Relaxed structures: Fm-3m CaO(100) on Fm-3m YN(100)

5 cells of CaO(100) on 5 of YN(100), with [03-1] along [01-3]; the film is strained by +1.9% and +1.9% in the plane and −0.7% along its normal. The learned potential PET-MAD placed the film on the substrate, for up to three pairs of terminations. DFT then relaxed up to 6 Å on each side of the interface, with the rest of the substrate held and the rest of the film rigid, and the same atoms of each slab alone.

The interface (40 Ca, 50 N, 40 O and 50 Y atoms), relaxed in r2SCAN+rVV10:
180
Lattice="3.4554 6.9108 0 -6.9108 3.4554 0 0 0 56" pbc="T T F"
Y -1.728 1.726 7.272
N -3.46 3.452 7.31
N -0.005 3.452 7.31
Y -5.183 5.181 7.272
Y -1.728 5.181 7.272
Y 1.728 5.181 7.272
N -3.46 6.907 7.31
N -0.005 6.907 7.31
N 3.451 6.907 7.31
Y -1.728 8.636 7.272
N -1.733 1.727 9.637
N -5.188 5.182 9.637
N -1.733 5.182 9.637
N 1.723 5.182 9.637
N -1.733 8.638 9.637
Y -6.907 3.456 9.654
Y -3.452 3.456 9.654
Y 0.003 3.456 9.654
Y -3.452 6.911 9.654
Y 0.003 6.911 9.654
N 0 0 12.107
Y -1.728 1.728 12.107
N -3.455 3.455 12.107
N 0 3.455 12.107
Y -5.183 5.183 12.107
Y -1.728 5.183 12.107
Y 1.728 5.183 12.107
N -3.455 6.911 12.107
N 0 6.911 12.107
Y -1.728 8.639 12.107
Y 0 0 14.55
N -1.728 1.728 14.55
Y -3.455 3.455 14.55
Y 0 3.455 14.55
N -5.183 5.183 14.55
N -1.728 5.183 14.55
N 1.728 5.183 14.55
Y -3.455 6.911 14.55
Y 0 6.911 14.55
N -1.728 8.639 14.55
N 0 0 16.994
Y -1.728 1.728 16.994
N -3.455 3.455 16.994
N 0 3.455 16.994
Y -5.183 5.183 16.994
Y -1.728 5.183 16.994
Y 1.728 5.183 16.994
N -3.455 6.911 16.994
N 0 6.911 16.994
Y -1.728 8.639 16.994
Y 0 0 19.437
N -1.728 1.728 19.437
Y -3.455 3.455 19.437
Y 0 3.455 19.437
N -5.183 5.183 19.437
N -1.728 5.183 19.437
N 1.728 5.183 19.437
Y -3.455 6.911 19.437
Y 0 6.911 19.437
N -1.728 8.639 19.437
N 0 0 21.88
Y -1.728 1.728 21.88
N -3.455 3.455 21.88
N 0 3.455 21.88
Y -5.183 5.183 21.88
Y -1.728 5.183 21.88
Y 1.728 5.183 21.88
N -3.455 6.911 21.88
N 0 6.911 21.88
Y -1.728 8.639 21.88
Y 0 0 24.324
N -1.728 1.728 24.324
Y -3.455 3.455 24.324
Y 0 3.455 24.324
N -5.183 5.183 24.324
N -1.728 5.183 24.324
N 1.728 5.183 24.324
Y -3.455 6.911 24.324
Y 0 6.911 24.324
N -1.728 8.639 24.324
Y -5.183 5.184 26.749
N 0.001 6.911 26.732
Y -1.754 1.705 26.776
N 0.006 3.445 26.796
N -6.9 3.462 26.796
N -3.461 3.466 26.796
Y -1.701 5.207 26.777
Y 1.704 5.209 26.776
N -3.465 6.905 26.795
Y -1.704 8.612 26.777
N -1.782 1.752 29.125
Y -0.029 3.407 29.12
Y -3.427 3.504 29.119
N -1.672 5.16 29.124
N 1.752 5.238 29.124
Y -3.503 6.94 29.122
N -1.753 8.584 29.125
Y -3.406 10.338 29.118
N -5.181 5.183 29.182
Y 0.003 6.91 29.349
Ca -5.165 5.186 32.047
O 0.016 6.914 31.959
O -0.624 2.174 32.212
Ca -2.993 2.394 32.179
O -5.606 2.816 32.215
Ca -0.423 4.525 32.18
O -2.793 4.743 32.216
Ca 2.409 6.473 32.181
Ca -2.372 7.358 32.178
O -4.719 7.558 32.213
Ca -0.639 2.075 34.496
O -3.085 2.384 34.49
Ca -5.506 2.801 34.496
O -0.33 4.535 34.489
Ca -2.778 4.844 34.496
O -5.164 5.188 34.533
O 2.399 6.565 34.489
Ca 0.019 6.915 34.521
O -2.36 7.266 34.49
Ca -4.819 7.573 34.496
O -0.671 2.077 36.868
Ca -3.09 2.423 36.868
O -5.509 2.768 36.868
Ca -0.326 4.496 36.868
O -2.745 4.842 36.868
Ca -5.163 5.187 36.868
Ca 2.438 6.569 36.868
O 0.02 6.915 36.868
Ca -2.399 7.26 36.868
O -4.818 7.606 36.868
Ca -0.671 2.077 39.248
O -3.09 2.423 39.248
Ca -5.509 2.768 39.248
O -0.326 4.496 39.248
Ca -2.745 4.842 39.248
O -5.163 5.187 39.248
O 2.438 6.569 39.248
Ca 0.02 6.915 39.248
O -2.399 7.26 39.248
Ca -4.818 7.606 39.248
O -0.671 2.077 41.628
Ca -3.09 2.423 41.628
O -5.509 2.768 41.628
Ca -0.326 4.496 41.628
O -2.745 4.842 41.628
Ca -5.163 5.187 41.628
Ca 2.438 6.569 41.628
O 0.02 6.915 41.628
Ca -2.399 7.26 41.628
O -4.818 7.606 41.628
Ca -0.671 2.077 44.008
O -3.09 2.423 44.008
Ca -5.509 2.768 44.008
O -0.326 4.496 44.008
Ca -2.745 4.842 44.008
O -5.163 5.187 44.008
O 2.438 6.569 44.008
Ca 0.02 6.915 44.008
O -2.399 7.26 44.008
Ca -4.818 7.606 44.008
O -0.674 2.076 46.373
Ca -3.088 2.423 46.38
O -5.511 2.767 46.373
Ca -0.324 4.496 46.38
O -2.747 4.84 46.373
Ca -5.162 5.187 46.38
Ca 2.44 6.569 46.38
O 0.017 6.913 46.373
Ca -2.397 7.26 46.38
O -4.82 7.605 46.373
Ca -0.67 2.075 48.718
O -3.092 2.419 48.693
Ca -5.508 2.766 48.718
O -0.327 4.492 48.693
Ca -2.744 4.839 48.718
O -5.165 5.183 48.693
O 2.437 6.565 48.693
Ca 0.021 6.912 48.718
O -2.401 7.256 48.693
Ca -4.817 7.603 48.718

The strained slab of Fm-3m CaO(100) alone (40 Ca and 40 O atoms), relaxed in r2SCAN+rVV10:
80
Lattice="3.4554 6.9108 0 -6.9108 3.4554 0 0 0 30.24" pbc="T T F"
O -0.668 2.078 6.868
Ca -3.086 2.424 6.85
O -5.506 2.769 6.868
Ca -0.322 4.497 6.85
O -2.742 4.842 6.868
Ca -5.16 5.188 6.85
Ca 2.442 6.57 6.85
O 0.023 6.915 6.868
Ca -2.395 7.261 6.85
O -4.815 7.606 6.868
Ca -0.668 2.078 9.184
O -3.087 2.424 9.174
Ca -5.505 2.769 9.184
O -0.323 4.497 9.174
Ca -2.741 4.843 9.184
O -5.16 5.188 9.174
O 2.442 6.57 9.174
Ca 0.023 6.916 9.184
O -2.396 7.261 9.174
Ca -4.814 7.607 9.184
O -0.668 2.079 11.551
Ca -3.087 2.425 11.551
O -5.505 2.77 11.551
Ca -0.322 4.498 11.551
O -2.741 4.843 11.551
Ca -5.16 5.189 11.551
Ca 2.442 6.571 11.551
O 0.023 6.916 11.551
Ca -2.396 7.262 11.551
O -4.814 7.608 11.551
Ca -0.668 2.079 13.931
O -3.087 2.425 13.931
Ca -5.505 2.77 13.931
O -0.322 4.498 13.931
Ca -2.741 4.843 13.931
O -5.16 5.189 13.931
O 2.442 6.571 13.931
Ca 0.023 6.916 13.931
O -2.396 7.262 13.931
Ca -4.814 7.608 13.931
O -0.668 2.079 16.311
Ca -3.087 2.425 16.311
O -5.505 2.77 16.311
Ca -0.322 4.498 16.311
O -2.741 4.843 16.311
Ca -5.16 5.189 16.311
Ca 2.442 6.571 16.311
O 0.023 6.916 16.311
Ca -2.396 7.262 16.311
O -4.814 7.608 16.311
Ca -0.668 2.079 18.691
O -3.087 2.425 18.691
Ca -5.505 2.77 18.691
O -0.322 4.498 18.691
Ca -2.741 4.843 18.691
O -5.16 5.189 18.691
O 2.442 6.571 18.691
Ca 0.023 6.916 18.691
O -2.396 7.262 18.691
Ca -4.814 7.608 18.691
O -0.67 2.078 21.056
Ca -3.085 2.424 21.063
O -5.508 2.769 21.056
Ca -0.32 4.497 21.063
O -2.743 4.842 21.056
Ca -5.158 5.189 21.063
Ca 2.444 6.571 21.063
O 0.021 6.915 21.056
Ca -2.394 7.262 21.063
O -4.816 7.606 21.056
Ca -0.667 2.076 23.4
O -3.088 2.421 23.375
Ca -5.504 2.767 23.4
O -0.324 4.494 23.375
Ca -2.74 4.841 23.4
O -5.161 5.185 23.375
O 2.441 6.567 23.375
Ca 0.024 6.914 23.4
O -2.397 7.258 23.375
Ca -4.813 7.605 23.4
